Relaxed structures from a DFT study of La on Al's site in a stack of amorphous Al2O3 between TiN(001) electrodes

They can include metastable forms and reference structures, such as a clean host or a free molecule. Learned potentials proposed many of the starting structures, and made any amorphous part.

A periodic cell (Al68N65O102Ti65), relaxed in r2SCAN:
300
Lattice="10.79 0 0 0 10.79 0 0.0712 -0.8978 25.9764" pbc="T T T"
N 8.289 2.734 0.035
Ti 10.272 3.128 0.027
Ti 1.197 5.716 0.035
N 0.829 7.72 0.032
N 6.671 0.236 0.055
Ti 8.691 0.637 0.078
Ti 2.063 1.449 0.092
Ti 5.498 6.525 0.07
N 7.476 6.929 0.091
Ti 9.503 7.338 0.062
Ti 2.899 8.171 0.107
Ti 7.112 8.998 0.144
N 9.116 9.366 0.057
Ti 0.346 9.714 0.132
Ti 4.633 10.633 0.1
N 3.739 3.998 2.042
Ti 3.328 6.068 2.022
Ti 10.79 1.103 2.121
N 2.076 1.508 2.107
Ti 4.15 1.927 2.065
N 6.229 2.338 2.087
Ti 8.306 2.754 2.14
N 10.375 3.169 2.093
Ti 1.657 3.586 2.053
Ti 5.819 4.413 2.103
N 7.886 4.824 2.113
Ti 9.955 5.231 2.093
N 1.25 5.654 2.078
N 5.406 6.489 2.117
Ti 0.846 7.716 2.136
N 2.91 8.145 2.133
Ti 4.986 8.568 2.106
N 7.062 8.98 2.144
Ti 2.494 10.215 2.101
N 4.571 10.642 2.123
Ti 6.651 0.275 2.157
N 8.725 0.675 2.158
Ti 7.472 6.894 2.163
N 9.551 7.31 2.154
Ti 9.143 9.38 2.188
N 0.424 9.8 2.165
Ti 4.566 -0.138 4.216
N 10.797 1.105 4.23
Ti 2.081 1.517 4.192
N 4.162 1.935 4.2
Ti 6.24 2.349 4.23
N 8.312 2.763 4.23
Ti 10.382 3.185 4.211
N 1.668 3.595 4.197
Ti 3.742 4.009 4.192
N 5.819 4.423 4.198
Ti 7.894 4.835 4.24
N 9.97 5.251 4.217
Ti 1.262 5.673 4.214
N 3.326 6.081 4.202
Ti 5.387 6.496 4.214
Ti 2.914 8.152 4.218
N 4.99 8.572 4.214
N 2.499 10.231 4.215
N 6.654 0.274 4.259
Ti 8.734 0.694 4.269
N 7.482 6.914 4.258
Ti 9.562 7.319 4.279
N 0.837 7.738 4.27
Ti 7.066 8.989 4.275
N 9.137 9.404 4.294
Ti 0.428 9.811 4.253
N 4.572 -0.135 6.318
Ti 0.017 1.124 6.345
N 2.088 1.528 6.3
Ti 4.157 1.949 6.323
N 6.243 2.354 6.305
Ti 8.32 2.771 6.34
Ti 1.683 3.619 6.33
N 3.745 4.014 6.267
Ti 5.8 4.425 6.291
N 7.904 4.855 6.325
Ti 10.008 5.283 6.339
N 1.263 5.68 6.338
N 5.4 6.506 6.306
Ti 4.981 8.579 6.33
Ti 2.498 10.239 6.329
Ti 6.656 0.263 6.362
N 8.733 0.703 6.381
N 10.395 3.201 6.351
Ti 3.321 6.074 6.372
Ti 7.487 6.946 6.367
N 9.561 7.342 6.388
Ti 0.841 7.741 6.401
N 2.912 8.163 6.354
N 7.064 8.997 6.354
Ti 9.144 9.417 6.397
N 0.427 9.828 6.366
Ti 2.03 1.465 8.336
Ti 6.308 2.424 8.319
Ti 3.844 3.983 8.291
Ti 7.904 4.809 8.34
Ti 5.394 6.507 8.318
Ti 4.499 -0.182 8.357
Ti 8.821 0.788 8.418
Ti 10.324 3.243 8.421
N 5.843 4.429 8.413
Ti 1.24 5.729 8.395
Ti 9.582 7.3 8.413
Ti 2.954 8.24 8.441
Ti 6.979 9.01 8.378
Ti 0.475 9.876 8.395
N 0.023 1.141 8.499
N 4.174 1.934 8.497
N 8.327 2.794 8.518
N 1.677 3.625 8.485
N 9.974 5.3 8.452
N 4.985 8.585 8.46
N 2.49 10.26 8.457
N 6.664 0.292 8.585
N 3.38 6.077 8.582
N 7.473 6.937 8.603
N 9.156 9.435 8.638
N 0.824 7.777 8.735
O 2.222 1.652 10.445
Al 1.697 3.603 10.394
O 3.687 3.878 10.365
O 4.617 0.023 10.495
Al 6.609 0.43 10.471
Al 4.135 1.946 10.476
O 6.089 2.256 10.499
O 7.827 5.071 10.542
Al 3.602 5.758 10.479
Al 7.151 6.886 10.471
O 7.203 8.896 10.508
O 10.662 3.642 10.594
O 1.673 5.646 10.636
O 5.373 6.422 10.624
O 2.751 8.301 10.603
Al 9.132 9.447 10.622
O 8.585 0.468 10.723
Al 0.904 8.027 10.746
O 0.302 9.834 10.743
O 9.715 7.643 10.909
Al 6.844 3.687 11.24
Al 9.327 4.45 11.335
Al 1.254 0.451 11.377
Al 3.764 9.489 11.429
O 8.375 3.001 11.907
O 2.005 3.528 12.136
O 6.537 0.044 12.212
Al 9.122 1.391 12.196
O 0.151 1.479 12.327
O 3.557 5.915 12.316
O 7.197 7.163 12.325
Al 6.799 9.047 12.309
O 2.516 -0.326 12.395
O 4.357 1.953 12.351
Al 1.779 5.789 12.437
O 5.011 8.609 12.442
O 6.037 4.585 12.541
Al 5.329 6.431 12.525
O 8.658 9.229 12.548
O 1.028 7.469 12.604
Al 9.051 7.39 12.713
O 9.411 5.582 12.757
Al 3.364 3.117 13.109
Al 5.529 0.953 13.29
Al 0.752 2.92 13.318
O 0.927 4.856 13.671
O 8.914 0.67 13.845
O 6.509 2.104 14.118
Al 6.016 3.717 14.072
Al 2.766 -0.383 14.22
O 4.541 -0.154 14.2
O 9.939 3.091 14.232
Al 1.324 8.177 14.237
O 2.176 2.501 14.336
Al 10.104 4.872 14.261
O 5.172 6.87 14.28
O 4.261 3.924 14.404
O 3.019 8.619 14.361
Al 4.84 8.682 14.408
Al 8.571 9.731 14.351
O 9.293 8.017 14.542
O 6.768 9.355 14.52
O 0.884 9.909 14.653
Al 9.09 1.75 15.254
O 6.425 4.748 15.41
O 0.791 7.029 15.439
Al 4.763 5.632 15.454
Al 2.631 3.742 15.597
O 9.255 5.544 15.607
O 3.006 5.481 15.747
O 2.673 0.462 15.877
O 8.379 -0.166 16.133
Al 0.95 0.066 16.13
Al 9.918 7.17 16.088
O 0.966 4.079 16.208
O 10.59 1.438 16.31
O 4.924 8.941 16.295
Al 6.429 10.001 16.254
O 8.128 2.858 16.383
Al 7.918 4.713 16.373
O 5.798 0.927 16.657
Al 4.021 1.21 16.788
Al 1.667 5.983 16.818
O 3.506 2.932 16.965
O 4.964 6.258 17.111
O 9.892 8.595 17.217
Al 0.312 2.889 17.277
Al 6.811 2.175 17.44
Al 4.143 7.808 17.442
O 2.388 7.66 17.506
O 7.648 5.701 17.734
O 0.126 6.472 17.727
O 7.071 9.371 17.843
Al 8.786 9.856 17.766
O 1.087 10.137 17.756
O 5.984 3.554 18.146
Al 0.77 8.294 18.068
Al 6.038 5.362 18.189
O 3.78 0.604 18.395
O 1.483 2.152 18.401
O 10.027 3.738 18.414
O 1.944 4.937 18.369
Al 2.03 0.496 18.696
O 7.888 1.411 18.728
Al 2.802 3.434 18.659
Al 0.209 5.25 19.108
O 4.778 7.933 19.098
Al 6.274 8.803 19.319
Al 8.888 2.779 19.382
O 9.291 9.924 19.512
O 5.39 5.407 19.826
O 0.491 8.272 19.839
O 9.636 6.145 20.041
O 5.703 -0.566 20.142
O 5.716 1.829 20.109
O 3.715 3.211 20.139
Al 4.284 0.687 20.219
Al 6.955 0.677 20.193
Al 5.717 3.607 20.182
O 7.726 3.813 20.175
O 7.538 7.974 20.174
Al 9.433 7.987 20.228
O 2.43 0.226 20.303
O 9.99 1.909 20.459
Al 4.482 6.778 20.503
O 0.89 4.438 20.634
O 2.76 6.707 20.705
Al 9.64 0.2 20.947
Al 8.624 5.087 21.038
Al 1.703 8.024 21.142
Al 0.171 3.033 21.525
O 7.956 0.289 21.573
O 5.34 7.554 21.841
Al 1.635 5.405 21.948
O 0.156 0.017 22.047
Al 2.007 0.368 22.001
O 3.965 1.064 22.003
Al 3.756 3.068 22.044
O 5.553 3.667 22.008
O 7.465 5.896 22.05
Al 7.266 7.679 21.955
O 9.162 8.194 21.99
O 1.714 2.305 22.07
O 9.637 4.086 22.083
O 2.365 9.302 22.107
O 0.81 6.94 22.236
O 3.215 4.816 22.459
Al 6.586 4.671 23.068
Al 10.338 7.675 23.223
Al 7.394 -0.227 23.292
O 6.82 8.798 23.335
O 0.94 4.422 23.581
Al 5.051 8.147 23.57
Al 4.418 0.87 23.795
O 6.206 0.958 23.832
Al 10.718 0.128 23.899
O 1.976 0.339 23.878
O 10.674 2.019 23.935
O 3.556 2.634 23.855
Al 1.614 2.661 23.927
Al 9.774 4.514 23.851
Al 3.718 5.631 23.924
O 5.474 5.735 23.937
O 3.304 7.397 23.868
Al 2.449 9.195 23.913
O 4.29 9.768 23.911
O 8.957 -0.225 24.028
O 7.957 4.067 24
O 9.639 6.31 24.019
O 0.498 8.978 24.018
N 3.378 5.177 25.72
N 4.232 0.984 25.841
N 10.012 4.313 25.839
N 5.127 7.715 25.841
N 10.853 0.159 25.945
N 1.725 2.667 25.869
N 5.88 3.508 25.931
N 2.537 9.284 25.91
Ti 6.373 1.42 25.962
Ti 3.898 3.071 25.956
Ti 7.885 3.895 25.972
